Relaxed structures from a DFT study of gaseous CF3CHFCHF2; name: 1,1,1,2,3,3-hexafluoropropane

They can include metastable forms and fragments. An ion may have rearranged or come apart. Learned potentials proposed many of the starting structures.

The neutral form of the molecule with SMILES FC(F)C(F)C(F)(F)F (3 C, 6 F and 2 H atoms, singlet), relaxed in ωB97X-D3(BJ):
11
pbc="F F F"
F 2.411 0.14 -0.12
C 1.198 -0.46 -0.215
F 1.158 -1.472 0.687
C 0.129 0.578 0.125
F 0.193 1.561 -0.831
C -1.294 0.007 0.118
F -1.54 -0.677 -1.01
F -1.481 -0.815 1.156
F -2.188 0.996 0.204
H 1.084 -0.867 -1.223
H 0.33 1.009 1.109

The cation of the molecule with SMILES FC(F)C(F)C(F)(F)F (3 C, 6 F and 2 H atoms, charge +1, doublet), relaxed in ωB97X-D3(BJ):
11
pbc="F F F"
F -2.405 -0.031 -0.429
C -1.434 0.512 0.198
F -1.491 0.405 1.469
C 0.103 -0.738 -0.324
F -0.067 -0.876 -1.595
C 1.365 0.063 0.073
F 2.412 -0.677 -0.243
F 1.398 1.214 -0.589
F 1.335 0.291 1.378
H -0.992 1.423 -0.227
H -0.223 -1.585 0.289

The anion of the molecule with SMILES FC(F)C(F)C(F)(F)F (3 C, 6 F and 2 H atoms, charge -1, doublet), relaxed in ωB97X-D3(BJ):
11
pbc="F F F"
F 2.421 0.042 0.039
C 1.178 -0.449 -0.26
F 1.211 -1.788 0.181
C 0.137 0.341 0.411
F 0.259 1.778 -1.162
C -1.277 -0.001 0.251
F -1.569 -0.559 -0.944
F -1.725 -0.932 1.183
F -2.106 1.051 0.428
H 1.064 -0.487 -1.343
H 0.406 1.005 1.217

The neutral form of the molecule with SMILES F[CH]C(F)C(F)(F)F (3 C, 5 F and 2 H atoms, doublet), relaxed in ωB97X-D3(BJ):
10
pbc="F F F"
F 2.513 0.081 0.252
C 1.233 0.266 0.574
C 0.248 -0.447 -0.261
F 0.029 -1.746 0.202
C -1.107 0.265 -0.261
F -0.986 1.475 -0.828
F -1.575 0.434 0.985
F -2.014 -0.429 -0.952
H 1.057 0.617 1.582
H 0.6 -0.517 -1.294

The cation of the molecule with SMILES F[CH]C(F)C(F)(F)F (3 C, 5 F and 2 H atoms, charge +1, singlet), relaxed in ωB97X-D3(BJ):
10
pbc="F F F"
F -2.084 0.622 -0.956
C -1.351 0.172 -0.06
C -0.09 -0.488 -0.412
F 0.126 -0.487 -1.732
C 1.09 0.209 0.38
F 2.205 -0.427 0.126
F 0.79 0.143 1.677
F 1.178 1.476 0.003
H -1.705 0.297 0.97
H -0.159 -1.516 0.003

The anion of the molecule with SMILES F[CH]C(F)C(F)(F)F (3 C, 5 F and 2 H atoms, charge -1, singlet), relaxed in ωB97X-D3(BJ):
10
pbc="F F F"
F 1.735 -0.7 1.744
C 0.741 0.063 1.172
C 0.209 -0.25 0.011
F 0.809 -2.264 -1.476
C -0.843 0.668 -0.462
F -0.547 1.218 -1.673
F -1.146 1.758 0.333
F -2.042 0.041 -0.63
H 0.519 0.898 1.833
H 0.565 -1.43 -0.852
